Relaxed structures from a DFT study of CF4 adsorbed on AlN(0001), with NH2 on three in four of the top Al atoms and NH3 on the rest

They can include metastable forms and reference structures, such as a clean host or a free molecule. Learned potentials proposed many of the starting structures, and made any amorphous part.

A slab (Al48CF4H36N60), relaxed in r2SCAN+rVV10 with the first 57 atoms held:
149
Lattice="10.7517 0 0 -5.3759 9.3113 0 0 0 29" pbc="T T F"
H 1.787 0.009 5
H -0.886 1.552 5
H 1.786 3.095 5
H 7.163 3.113 5
H 4.49 4.656 5
H 1.787 6.216 5
H 7.163 6.199 5
H -0.885 7.759 5
H 1.787 9.303 5
N 7.169 0.002 6.022
N 4.48 1.552 6.023
N 9.854 1.552 6.022
N 1.793 3.106 6.022
N 7.169 3.103 6.022
N -0.896 4.656 6.023
N 4.478 4.656 6.022
N -3.583 6.209 6.023
N 1.793 6.206 6.022
N -0.897 7.76 6.023
N 4.48 7.759 6.023
N -3.583 9.31 6.023
Al 3.621 0.063 6.587
Al 0.896 1.552 6.617
Al 6.199 1.552 6.587
Al 3.62 3.041 6.587
Al -1.755 3.167 6.587
Al 0.823 4.656 6.587
Al 6.272 4.656 6.617
Al -1.755 6.144 6.587
Al 3.62 6.271 6.587
Al 0.896 7.76 6.617
Al 6.199 7.759 6.587
Al 3.621 9.248 6.587
N 3.584 0 8.482
N 8.96 0 8.482
N 0.896 1.552 8.482
N 6.272 1.552 8.482
N -1.792 3.104 8.482
N 3.584 3.104 8.482
N 0.896 4.656 8.482
N 6.272 4.656 8.482
N -1.792 6.207 8.482
N 3.584 6.207 8.482
N -4.48 7.759 8.482
N 0.896 7.759 8.482
Al 1.792 0 9.07
Al 7.168 0 9.07
Al -0.896 1.552 9.07
Al 4.48 1.552 9.07
Al 1.792 3.104 9.07
Al 7.168 3.104 9.07
Al -0.896 4.656 9.07
Al 4.48 4.656 9.07
Al -3.584 6.207 9.07
Al 1.792 6.207 9.07
Al -0.896 7.759 9.07
Al 4.48 7.759 9.07
N 1.791 0.007 10.945
N 7.162 6.202 10.945
N -0.889 7.756 10.945
N -0.893 1.549 10.951
N 4.481 1.554 10.957
N 1.787 3.103 10.951
N 7.169 3.108 10.952
N -0.895 4.654 10.958
N 4.483 4.651 10.951
N 1.794 6.212 10.951
N 4.478 7.759 10.958
N 1.788 9.31 10.952
Al 8.954 0.003 11.567
Al 0.895 1.554 11.581
Al 6.278 1.556 11.567
Al 3.576 3.107 11.567
Al 8.96 3.097 11.567
Al 0.903 4.661 11.567
Al 6.271 4.654 11.583
Al -1.798 6.211 11.553
Al 3.585 6.199 11.567
Al -4.474 7.762 11.552
Al 0.898 7.759 11.582
Al -1.792 9.304 11.551
N -1.805 6.212 13.428
N -4.47 7.767 13.426
N -1.788 9.298 13.425
N 0.895 1.554 13.459
N 6.275 1.564 13.452
N -1.783 3.095 13.452
N 3.564 3.099 13.452
N 0.902 4.675 13.452
N 6.27 4.654 13.462
N 3.598 6.193 13.453
N 0.898 7.759 13.461
N 3.572 9.307 13.452
Al 4.474 1.544 13.97
Al -0.9 4.664 13.97
Al 4.49 7.758 13.97
Al 1.802 0.005 14.056
Al 7.154 0.004 14.089
Al 9.859 1.538 14.089
Al 1.768 3.111 14.084
Al 7.179 3.113 14.089
Al 4.486 4.631 14.086
Al 1.81 6.225 14.085
Al 7.16 6.213 14.064
Al -0.897 7.749 14.063
N 1.874 0.096 15.915
N 7.003 0.055 15.933
N 9.891 1.382 15.934
N 4.419 1.46 15.901
N 1.578 3.161 15.926
N 7.297 3.217 15.933
N 4.533 4.438 15.928
N -0.941 4.748 15.901
N 7.038 6.231 15.926
N 1.951 6.361 15.928
N -0.851 7.634 15.923
N 4.581 7.75 15.902
H 1.018 0.554 16.226
H 5.207 0.877 16.211
H 3.515 1.016 16.169
H -1.84 4.358 16.212
H 7.059 5.261 16.241
H -0.871 5.752 16.174
H 5.416 7.188 16.177
H -0.027 8.14 16.243
H 4.691 8.723 16.215
H 4.511 2.408 16.275
H -0.166 4.19 16.27
H 3.71 7.356 16.269
H 7.178 0.919 16.424
H 9.057 1.098 16.426
H 7.96 2.636 16.425
H 1.788 4.026 16.402
H 3.676 4.18 16.398
H 2.597 5.742 16.398
H -2.929 6.657 16.405
H -1.618 8.091 16.402
H -3.53 8.505 16.376
H -0.351 2.074 16.467
H 1.886 2.387 16.5
H 6.441 3.308 16.465
H 5.044 5.09 16.508
H 1.129 6.479 16.505
H 1.974 8.579 16.466
F 2.673 1.581 18.774
F -2.274 8.77 18.827
F 1.053 0.153 18.933
C 2.303 0.412 19.279
F 2.39 0.465 20.601

A slab (Al48CF4H36N60), relaxed in r2SCAN+rVV10 with the first 57 atoms held:
149
Lattice="10.7517 0 0 -5.3759 9.3113 0 0 0 29" pbc="T T F"
H 1.787 0.009 5
H -0.886 1.552 5
H 1.786 3.095 5
H 7.163 3.113 5
H 4.49 4.656 5
H 1.787 6.216 5
H 7.163 6.199 5
H -0.885 7.759 5
H 1.787 9.303 5
N 7.169 0.002 6.022
N 4.48 1.552 6.023
N 9.854 1.552 6.022
N 1.793 3.106 6.022
N 7.169 3.103 6.022
N -0.896 4.656 6.023
N 4.478 4.656 6.022
N -3.583 6.209 6.023
N 1.793 6.206 6.022
N -0.897 7.76 6.023
N 4.48 7.759 6.023
N -3.583 9.31 6.023
Al 3.621 0.063 6.587
Al 0.896 1.552 6.617
Al 6.199 1.552 6.587
Al 3.62 3.041 6.587
Al -1.755 3.167 6.587
Al 0.823 4.656 6.587
Al 6.272 4.656 6.617
Al -1.755 6.144 6.587
Al 3.62 6.271 6.587
Al 0.896 7.76 6.617
Al 6.199 7.759 6.587
Al 3.621 9.248 6.587
N 3.584 0 8.482
N 8.96 0 8.482
N 0.896 1.552 8.482
N 6.272 1.552 8.482
N -1.792 3.104 8.482
N 3.584 3.104 8.482
N 0.896 4.656 8.482
N 6.272 4.656 8.482
N -1.792 6.207 8.482
N 3.584 6.207 8.482
N -4.48 7.759 8.482
N 0.896 7.759 8.482
Al 1.792 0 9.07
Al 7.168 0 9.07
Al -0.896 1.552 9.07
Al 4.48 1.552 9.07
Al 1.792 3.104 9.07
Al 7.168 3.104 9.07
Al -0.896 4.656 9.07
Al 4.48 4.656 9.07
Al -3.584 6.207 9.07
Al 1.792 6.207 9.07
Al -0.896 7.759 9.07
Al 4.48 7.759 9.07
N 1.791 0.007 10.945
N 7.163 6.203 10.945
N -0.889 7.757 10.945
N -0.893 1.549 10.951
N 4.481 1.554 10.958
N 1.787 3.103 10.951
N 7.169 3.109 10.952
N -0.895 4.654 10.958
N 4.484 4.652 10.951
N 1.794 6.213 10.951
N 4.478 7.759 10.958
N 1.788 9.31 10.952
Al 8.954 0.003 11.567
Al 0.895 1.554 11.581
Al 6.278 1.556 11.567
Al 3.576 3.107 11.566
Al 8.96 3.097 11.567
Al 0.903 4.662 11.566
Al 6.271 4.654 11.583
Al -1.798 6.212 11.553
Al 3.586 6.199 11.567
Al -4.474 7.762 11.552
Al 0.898 7.759 11.582
Al -1.792 9.304 11.552
N -1.805 6.212 13.428
N -4.47 7.768 13.427
N -1.788 9.298 13.426
N 0.895 1.555 13.459
N 6.275 1.564 13.451
N -1.783 3.096 13.452
N 3.564 3.099 13.452
N 0.902 4.676 13.451
N 6.271 4.655 13.462
N 3.598 6.193 13.453
N 0.898 7.759 13.461
N 3.573 9.308 13.452
Al 4.475 1.544 13.968
Al -0.899 4.665 13.97
Al 4.49 7.758 13.97
Al 1.802 0.005 14.057
Al 7.155 0.005 14.089
Al 9.859 1.538 14.089
Al 1.767 3.111 14.083
Al 7.179 3.113 14.089
Al 4.486 4.631 14.086
Al 1.81 6.225 14.085
Al 7.16 6.214 14.064
Al -0.897 7.75 14.063
N 1.874 0.101 15.917
N 7.005 0.055 15.933
N 9.89 1.382 15.933
N 4.422 1.462 15.898
N 1.577 3.162 15.925
N 7.298 3.217 15.933
N 4.533 4.439 15.928
N -0.94 4.749 15.901
N 7.038 6.231 15.926
N 1.952 6.361 15.928
N -0.851 7.635 15.924
N 4.582 7.75 15.902
H 1.017 0.558 16.226
H 5.209 0.878 16.208
H 3.517 1.019 16.167
H -1.839 4.358 16.212
H 7.061 5.262 16.241
H -0.87 5.753 16.174
H 5.417 7.188 16.176
H -0.026 8.141 16.243
H 4.693 8.723 16.215
H 4.515 2.41 16.273
H -0.165 4.19 16.268
H 3.711 7.356 16.269
H 7.178 0.918 16.425
H 9.056 1.096 16.424
H 7.96 2.636 16.424
H 1.79 4.026 16.402
H 3.678 4.181 16.4
H 2.599 5.743 16.397
H -2.93 6.66 16.404
H -1.617 8.093 16.404
H -3.524 8.514 16.385
H -0.353 2.074 16.468
H 1.885 2.387 16.497
H 6.442 3.309 16.465
H 5.046 5.091 16.507
H 1.13 6.479 16.505
H 1.975 8.578 16.465
F 2.837 1.713 18.734
F 1.094 0.448 18.948
F -2.307 8.875 18.86
C 2.364 0.601 19.282
F 2.463 0.691 20.601

A slab (Al48CF4H36N60), relaxed in r2SCAN+rVV10 with the first 57 atoms held:
149
Lattice="10.7517 0 0 -5.3759 9.3113 0 0 0 29" pbc="T T F"
H 1.787 0.009 5
H -0.886 1.552 5
H 1.786 3.095 5
H 7.163 3.113 5
H 4.49 4.656 5
H 1.787 6.216 5
H 7.163 6.199 5
H -0.885 7.759 5
H 1.787 9.303 5
N 7.169 0.002 6.022
N 4.48 1.552 6.023
N 9.854 1.552 6.022
N 1.793 3.106 6.022
N 7.169 3.103 6.022
N -0.896 4.656 6.023
N 4.478 4.656 6.022
N -3.583 6.209 6.023
N 1.793 6.206 6.022
N -0.897 7.76 6.023
N 4.48 7.759 6.023
N -3.583 9.31 6.023
Al 3.621 0.063 6.587
Al 0.896 1.552 6.617
Al 6.199 1.552 6.587
Al 3.62 3.041 6.587
Al -1.755 3.167 6.587
Al 0.823 4.656 6.587
Al 6.272 4.656 6.617
Al -1.755 6.144 6.587
Al 3.62 6.271 6.587
Al 0.896 7.76 6.617
Al 6.199 7.759 6.587
Al 3.621 9.248 6.587
N 3.584 0 8.482
N 8.96 0 8.482
N 0.896 1.552 8.482
N 6.272 1.552 8.482
N -1.792 3.104 8.482
N 3.584 3.104 8.482
N 0.896 4.656 8.482
N 6.272 4.656 8.482
N -1.792 6.207 8.482
N 3.584 6.207 8.482
N -4.48 7.759 8.482
N 0.896 7.759 8.482
Al 1.792 0 9.07
Al 7.168 0 9.07
Al -0.896 1.552 9.07
Al 4.48 1.552 9.07
Al 1.792 3.104 9.07
Al 7.168 3.104 9.07
Al -0.896 4.656 9.07
Al 4.48 4.656 9.07
Al -3.584 6.207 9.07
Al 1.792 6.207 9.07
Al -0.896 7.759 9.07
Al 4.48 7.759 9.07
N 1.791 0.007 10.946
N 7.162 6.203 10.945
N -0.889 7.758 10.945
N -0.892 1.548 10.951
N 4.481 1.554 10.958
N 1.787 3.103 10.951
N 7.168 3.108 10.951
N -0.894 4.654 10.958
N 4.483 4.651 10.951
N 1.795 6.213 10.951
N 4.478 7.759 10.958
N 1.788 9.31 10.952
Al 8.954 0.003 11.567
Al 0.895 1.554 11.582
Al 6.278 1.556 11.568
Al 3.576 3.107 11.567
Al 8.96 3.096 11.565
Al 0.904 4.662 11.565
Al 6.271 4.654 11.583
Al -1.798 6.213 11.551
Al 3.586 6.199 11.567
Al -4.473 7.763 11.553
Al 0.898 7.76 11.582
Al -1.792 9.304 11.553
N -1.783 3.094 13.448
N 0.903 4.676 13.449
N -1.805 6.214 13.424
N -4.47 7.769 13.428
N -1.789 9.298 13.428
N 0.896 1.555 13.462
N 6.275 1.564 13.452
N 3.564 3.099 13.453
N 6.271 4.654 13.462
N 3.599 6.193 13.452
N 0.898 7.759 13.461
N 3.572 9.308 13.452
Al 4.474 1.544 13.971
Al -0.9 4.665 13.957
Al 4.49 7.758 13.971
Al 1.802 0.005 14.064
Al 7.154 0.005 14.089
Al 9.859 1.538 14.089
Al 1.768 3.112 14.086
Al 7.18 3.113 14.09
Al 4.487 4.632 14.086
Al 1.81 6.225 14.085
Al 7.16 6.214 14.064
Al -0.897 7.749 14.063
N 1.876 0.104 15.925
N 7.003 0.055 15.933
N 9.888 1.383 15.933
N 4.421 1.466 15.902
N 1.575 3.168 15.929
N 7.301 3.219 15.934
N 4.535 4.44 15.928
N -0.94 4.746 15.883
N 7.039 6.231 15.925
N 1.951 6.362 15.927
N -0.849 7.63 15.924
N 4.583 7.752 15.902
H 1.022 0.563 16.24
H 5.208 0.881 16.212
H 3.516 1.026 16.175
H -0.163 4.184 16.243
H -1.84 4.355 16.19
H 7.065 5.263 16.243
H -0.868 5.751 16.157
H 5.418 7.19 16.175
H -0.023 8.136 16.241
H 4.693 8.725 16.212
H 4.518 2.416 16.271
H 3.713 7.358 16.27
H 7.176 0.919 16.425
H 9.052 1.1 16.422
H 7.961 2.639 16.43
H 1.783 4.035 16.405
H 3.678 4.186 16.398
H 2.598 5.745 16.398
H -2.93 6.662 16.403
H -1.613 8.089 16.405
H -3.515 8.522 16.403
H -0.361 2.079 16.469
H 1.875 2.394 16.506
H 6.445 3.317 16.465
H 5.048 5.094 16.505
H 1.128 6.476 16.503
H 1.975 8.579 16.465
F -1.034 3.524 18.785
F 0.222 5.286 18.766
F -1.933 5.492 18.784
C -0.913 4.772 19.219
F -0.9 4.777 20.542

A slab (Al48CF4H36N60), relaxed in r2SCAN+rVV10 with the first 57 atoms held:
149
Lattice="10.7517 0 0 -5.3759 9.3113 0 0 0 29" pbc="T T F"
H 1.787 0.009 5
H -0.886 1.552 5
H 1.786 3.095 5
H 7.163 3.113 5
H 4.49 4.656 5
H 1.787 6.216 5
H 7.163 6.199 5
H -0.885 7.759 5
H 1.787 9.303 5
N 7.169 0.002 6.022
N 4.48 1.552 6.023
N 9.854 1.552 6.022
N 1.793 3.106 6.022
N 7.169 3.103 6.022
N -0.896 4.656 6.023
N 4.478 4.656 6.022
N -3.583 6.209 6.023
N 1.793 6.206 6.022
N -0.897 7.76 6.023
N 4.48 7.759 6.023
N -3.583 9.31 6.023
Al 3.621 0.063 6.587
Al 0.896 1.552 6.617
Al 6.199 1.552 6.587
Al 3.62 3.041 6.587
Al -1.755 3.167 6.587
Al 0.823 4.656 6.587
Al 6.272 4.656 6.617
Al -1.755 6.144 6.587
Al 3.62 6.271 6.587
Al 0.896 7.76 6.617
Al 6.199 7.759 6.587
Al 3.621 9.248 6.587
N 3.584 0 8.482
N 8.96 0 8.482
N 0.896 1.552 8.482
N 6.272 1.552 8.482
N -1.792 3.104 8.482
N 3.584 3.104 8.482
N 0.896 4.656 8.482
N 6.272 4.656 8.482
N -1.792 6.207 8.482
N 3.584 6.207 8.482
N -4.48 7.759 8.482
N 0.896 7.759 8.482
Al 1.792 0 9.07
Al 7.168 0 9.07
Al -0.896 1.552 9.07
Al 4.48 1.552 9.07
Al 1.792 3.104 9.07
Al 7.168 3.104 9.07
Al -0.896 4.656 9.07
Al 4.48 4.656 9.07
Al -3.584 6.207 9.07
Al 1.792 6.207 9.07
Al -0.896 7.759 9.07
Al 4.48 7.759 9.07
N 1.791 0.008 10.945
N 7.163 6.203 10.945
N -0.889 7.757 10.945
N -0.893 1.549 10.952
N 4.481 1.554 10.958
N 1.787 3.103 10.951
N 7.169 3.108 10.951
N -0.894 4.654 10.958
N 4.483 4.652 10.951
N 1.794 6.213 10.951
N 4.478 7.759 10.957
N 1.788 9.31 10.952
Al 8.954 0.003 11.567
Al 0.895 1.554 11.582
Al 6.278 1.556 11.567
Al 3.576 3.107 11.566
Al 8.96 3.097 11.567
Al 0.903 4.662 11.567
Al 6.271 4.654 11.581
Al -1.797 6.212 11.552
Al 3.585 6.199 11.567
Al -4.474 7.763 11.552
Al 0.898 7.759 11.583
Al -1.792 9.304 11.553
N -1.803 6.212 13.427
N -4.47 7.769 13.426
N -1.789 9.298 13.427
N 0.896 1.554 13.461
N 6.275 1.564 13.452
N -1.783 3.096 13.452
N 3.564 3.099 13.451
N 0.902 4.676 13.453
N 6.27 4.654 13.459
N 3.598 6.193 13.452
N 0.898 7.759 13.462
N 3.572 9.308 13.452
Al 4.474 1.544 13.969
Al -0.899 4.665 13.971
Al 4.49 7.758 13.97
Al 1.802 0.005 14.062
Al 7.155 0.005 14.089
Al 9.859 1.538 14.089
Al 1.768 3.111 14.085
Al 7.179 3.114 14.09
Al 4.486 4.631 14.083
Al 1.81 6.225 14.086
Al 7.159 6.213 14.057
Al -0.897 7.749 14.064
N 1.879 0.102 15.922
N 7.006 0.055 15.933
N 9.89 1.382 15.933
N 4.422 1.467 15.901
N 1.58 3.165 15.928
N 7.298 3.22 15.934
N 4.538 4.442 15.925
N -0.938 4.749 15.903
N 7.045 6.232 15.917
N 1.954 6.362 15.928
N -0.851 7.636 15.926
N 4.59 7.751 15.902
H 1.028 0.561 16.243
H 5.209 0.884 16.211
H 3.517 1.026 16.173
H -1.836 4.357 16.215
H 7.075 5.262 16.23
H -0.869 5.752 16.177
H 5.428 7.19 16.17
H -0.022 8.138 16.24
H 4.701 8.724 16.213
H 4.518 2.417 16.268
H -0.161 4.191 16.269
H 3.723 7.356 16.276
H 7.178 0.919 16.425
H 9.056 1.099 16.425
H 7.96 2.638 16.425
H 1.793 4.034 16.398
H 3.684 4.191 16.403
H 2.605 5.749 16.398
H -2.909 6.658 16.375
H -1.612 8.105 16.404
H -3.509 8.521 16.399
H -0.353 2.076 16.466
H 1.888 2.393 16.504
H 6.443 3.313 16.467
H 5.057 5.092 16.499
H 1.134 6.479 16.508
H 1.979 8.579 16.465
F 5.44 5.974 18.8
F -4.087 7.759 18.774
F -3.16 5.812 18.972
C 6.535 6.544 19.283
F 6.434 6.63 20.602
